Relaxed surfaces of YNZnO (P3m1)

Miller indices refer to the conventional cell with roughly a = 3.5 Å, c = 5.1 Å. A slab's termination, or an adsorbate's site, needn't be the most stable one. Unless it was free, the lattice is the bulk crystal's, which may come from another functional.

A (01-12) slab (7 N, 7 O, 7 Y and 7 Zn atoms), relaxed in r2SCAN with the first 12 atoms held:
28
Lattice="3.4125 0 0 0 7.938 0 0 0 27.6713" pbc="T T F"
N 1.706 6.025 11.595
Zn 0 7.339 11.606
Y 0 4.36 11.977
O 1.706 2.9 12.13
N 0 0.288 13.568
Zn 1.706 1.601 13.579
Y 1.706 6.561 13.95
O 0 5.1 14.103
N 1.706 2.488 15.541
Zn 0 3.802 15.552
Y 0 0.823 15.922
O 1.706 7.301 16.076
N 1.706 1.661 7.723
Zn 0 2.765 7.804
Y 0 7.815 8.013
O 1.706 6.494 8.182
Zn 1.706 5.12 9.541
N 0 3.807 9.62
Y 1.706 2.106 10.049
O 0 0.637 10.104
N 0 4.666 17.542
Zn 1.706 5.93 17.464
Y 1.706 2.992 17.988
O 0 1.538 18.074
Zn 0 7.894 19.147
N 1.706 6.882 19.388
Y 0 5.2 19.838
O 1.706 3.878 19.993

A (01-13) slab (7 N, 7 O, 7 Y and 7 Zn atoms), relaxed in r2SCAN with the first 10 atoms held:
28
Lattice="3.4125 0 0 -1.7063 10.3287 0 0 0 25.759" pbc="T T F"
N 1.706 6.604 10.922
Y 0 5.042 11.615
O 1.706 3.638 12.045
Zn 0 0.103 12.198
N 0 9.141 12.439
Y 1.706 7.579 13.131
O 0 6.175 13.561
Zn 1.706 2.64 13.714
N 0 1.349 13.955
Y 0 10.116 14.647
Zn 0 2.692 7.839
N 1.706 1.612 7.967
Y 1.706 10.207 8.532
O 0 8.955 8.958
N 0 4.133 9.32
Zn 1.706 5.293 9.33
Y 1.706 2.377 10.224
O 0 1.02 10.434
Zn 0 7.972 10.655
O 1.706 8.676 15.018
Zn 0 5.022 15.189
N 1.706 3.856 15.45
Y 0 2.191 16.363
Zn 1.706 7.345 16.422
O 1.706 0.877 16.492
N 0 6.401 16.834
Y 1.706 4.827 17.615
O 0 3.587 18.052
